Relaxed surfaces of TiPt3 (Pm-3m)

Miller indices refer to the conventional cell with roughly a = 3.9 Å. A slab's termination, or an adsorbate's site, needn't be the most stable one. Unless it was free, the lattice is the bulk crystal's, which may come from another functional.

A (111) slab with H added as an adsorbate (HPt36Ti12), relaxed in RPBE with the first 24 atoms held:
49
Lattice="8.4242 4.8637 0 0 9.7274 0 0 0 21.5783" pbc="T T F"
Pt 1.374 2.449 6.084
Pt 4.242 2.449 6.084
Pt 0 4.829 6.084
Pt 5.616 4.829 6.084
Pt 1.434 7.313 6.084
Pt 4.182 7.313 6.084
Pt 7.051 7.313 6.084
Pt 2.808 9.692 6.084
Pt 6.99 12.177 6.084
Ti 0 0 6.258
Ti 2.808 4.864 6.258
Ti 5.616 9.727 6.258
Ti 0 3.242 8.168
Ti 5.616 3.242 8.168
Ti 2.808 8.106 8.168
Pt 1.408 0.813 8.404
Pt 2.808 3.237 8.404
Pt 1.4 5.677 8.404
Pt 4.216 5.677 8.404
Pt 7.016 5.677 8.404
Pt 0 8.101 8.404
Pt 5.616 8.101 8.404
Pt 4.208 10.54 8.404
Pt 7.024 10.54 8.404
Pt 0 1.616 10.676
Pt 1.403 4.038 10.674
Pt 4.221 4.046 10.674
Pt 2.787 6.481 10.69
Pt 1.401 8.906 10.684
Pt 4.203 8.91 10.674
Pt 7.021 8.902 10.674
Pt 5.637 11.345 10.69
Pt 7.023 13.77 10.684
Ti 0 6.466 10.898
Ti 5.612 6.473 10.897
Ti 2.812 11.337 10.897
Ti 0 0.045 12.812
Ti 2.821 4.841 12.817
Ti 5.603 9.705 12.817
Pt 1.434 2.393 12.996
Pt 4.176 2.418 12.992
Pt 0 4.86 12.977
Pt 5.605 4.894 12.996
Pt 1.407 7.254 13.024
Pt 4.248 7.281 12.992
Pt 6.991 7.256 12.996
Pt 2.819 9.758 12.996
Pt 7.017 12.118 13.024
H 0 7.652 14.068

A (111) slab with H added as an adsorbate (HPt36Ti12), relaxed in RPBE with the first 24 atoms held:
49
Lattice="8.4242 4.8637 0 0 9.7274 0 0 0 21.5783" pbc="T T F"
Pt 1.374 2.449 6.084
Pt 4.242 2.449 6.084
Pt 0 4.829 6.084
Pt 5.616 4.829 6.084
Pt 1.434 7.313 6.084
Pt 4.182 7.313 6.084
Pt 7.051 7.313 6.084
Pt 2.808 9.692 6.084
Pt 6.99 12.177 6.084
Ti 0 0 6.258
Ti 2.808 4.864 6.258
Ti 5.616 9.727 6.258
Ti 0 3.242 8.168
Ti 5.616 3.242 8.168
Ti 2.808 8.106 8.168
Pt 1.408 0.813 8.404
Pt 2.808 3.237 8.404
Pt 1.4 5.677 8.404
Pt 4.216 5.677 8.404
Pt 7.016 5.677 8.404
Pt 0 8.101 8.404
Pt 5.616 8.101 8.404
Pt 4.208 10.54 8.404
Pt 7.024 10.54 8.404
Pt 0 1.625 10.679
Pt 1.398 4.057 10.682
Pt 4.215 4.051 10.679
Pt 2.802 6.489 10.682
Pt 1.404 8.91 10.682
Pt 4.209 8.915 10.679
Pt 7.026 8.92 10.682
Pt 5.622 11.352 10.682
Pt 7.02 13.773 10.682
Ti 2.808 1.621 10.896
Ti 0 6.485 10.886
Ti 5.616 6.485 10.896
Ti 0 0.036 12.812
Ti 2.839 4.846 12.812
Ti 5.585 9.709 12.812
Pt 1.435 2.411 12.995
Pt 4.179 2.415 12.995
Pt 0 4.877 13.019
Pt 5.614 4.901 12.995
Pt 1.392 7.289 13.019
Pt 4.245 7.279 12.995
Pt 6.989 7.275 12.995
Pt 2.81 9.764 12.995
Pt 7.032 12.153 13.019
H 0 6.485 14.016

A (111) slab with CO added as an adsorbate (COPt36Ti12), relaxed in RPBE with the first 24 atoms held:
50
Lattice="8.4242 4.8637 0 0 9.7274 0 0 0 21.5783" pbc="T T F"
Pt 1.374 2.449 6.084
Pt 4.242 2.449 6.084
Pt 0 4.829 6.084
Pt 5.616 4.829 6.084
Pt 1.434 7.313 6.084
Pt 4.182 7.313 6.084
Pt 7.051 7.313 6.084
Pt 2.808 9.692 6.084
Pt 6.99 12.177 6.084
Ti 0 0 6.258
Ti 2.808 4.864 6.258
Ti 5.616 9.727 6.258
Ti 0 3.242 8.168
Ti 5.616 3.242 8.168
Ti 2.808 8.106 8.168
Pt 1.408 0.813 8.404
Pt 2.808 3.237 8.404
Pt 1.4 5.677 8.404
Pt 4.216 5.677 8.404
Pt 7.016 5.677 8.404
Pt 0 8.101 8.404
Pt 5.616 8.101 8.404
Pt 4.208 10.54 8.404
Pt 7.024 10.54 8.404
Pt 0.038 1.617 10.699
Pt 1.414 4.034 10.693
Pt 4.202 4.034 10.693
Pt 7.008 4.047 10.679
Pt 2.808 6.475 10.679
Pt 1.403 8.903 10.674
Pt 4.214 8.903 10.674
Pt 7.032 8.911 10.679
Pt 5.578 11.344 10.699
Ti 5.623 6.468 10.888
Ti 2.808 11.318 10.858
Ti 8.418 11.332 10.888
Ti 2.808 4.946 12.805
Ti 5.65 9.7 12.813
Ti 8.391 14.563 12.813
Pt 5.626 4.898 13.002
Pt 1.37 7.261 12.992
Pt 4.246 7.261 12.992
Pt 6.988 7.28 12.996
Pt 2.808 9.714 12.955
Pt 8.414 9.762 13.002
Pt 7.052 12.144 12.996
Pt 1.402 2.405 13.077
Pt 4.214 12.133 13.077
C 2.808 2.492 14.556
O 2.808 2.564 15.738

A (111) slab with CO added as an adsorbate (COPt36Ti12), relaxed in RPBE with the first 24 atoms held:
50
Lattice="8.4242 4.8637 0 0 9.7274 0 0 0 21.5783" pbc="T T F"
Pt 1.374 2.449 6.084
Pt 4.242 2.449 6.084
Pt 0 4.829 6.084
Pt 5.616 4.829 6.084
Pt 1.434 7.313 6.084
Pt 4.182 7.313 6.084
Pt 7.051 7.313 6.084
Pt 2.808 9.692 6.084
Pt 6.99 12.177 6.084
Ti 0 0 6.258
Ti 2.808 4.864 6.258
Ti 5.616 9.727 6.258
Ti 0 3.242 8.168
Ti 5.616 3.242 8.168
Ti 2.808 8.106 8.168
Pt 1.408 0.813 8.404
Pt 2.808 3.237 8.404
Pt 1.4 5.677 8.404
Pt 4.216 5.677 8.404
Pt 7.016 5.677 8.404
Pt 0 8.101 8.404
Pt 5.616 8.101 8.404
Pt 4.208 10.54 8.404
Pt 7.024 10.54 8.404
Pt 4.17 4 10.743
Pt 6.988 4.034 10.663
Pt 1.386 4.056 10.671
Pt 2.824 6.471 10.678
Pt 8.409 6.488 10.668
Pt 1.4 8.904 10.668
Pt 4.206 8.9 10.672
Pt 7.016 8.939 10.679
Pt 5.547 11.34 10.741
Ti 2.773 1.601 10.842
Ti 5.612 6.48 10.884
Ti 8.417 11.349 10.885
Ti 2.798 4.914 12.821
Ti 8.416 4.859 12.808
Ti 5.654 9.695 12.821
Pt 1.428 2.411 12.948
Pt 2.803 9.76 12.949
Pt 0.016 4.906 12.996
Pt 5.668 4.933 12.987
Pt 1.403 7.271 12.979
Pt 4.254 7.286 12.996
Pt 6.997 7.311 12.979
Pt 7.104 12.168 12.989
Pt 4.284 2.477 13.201
C 4.237 2.447 15.068
O 4.188 2.417 16.225
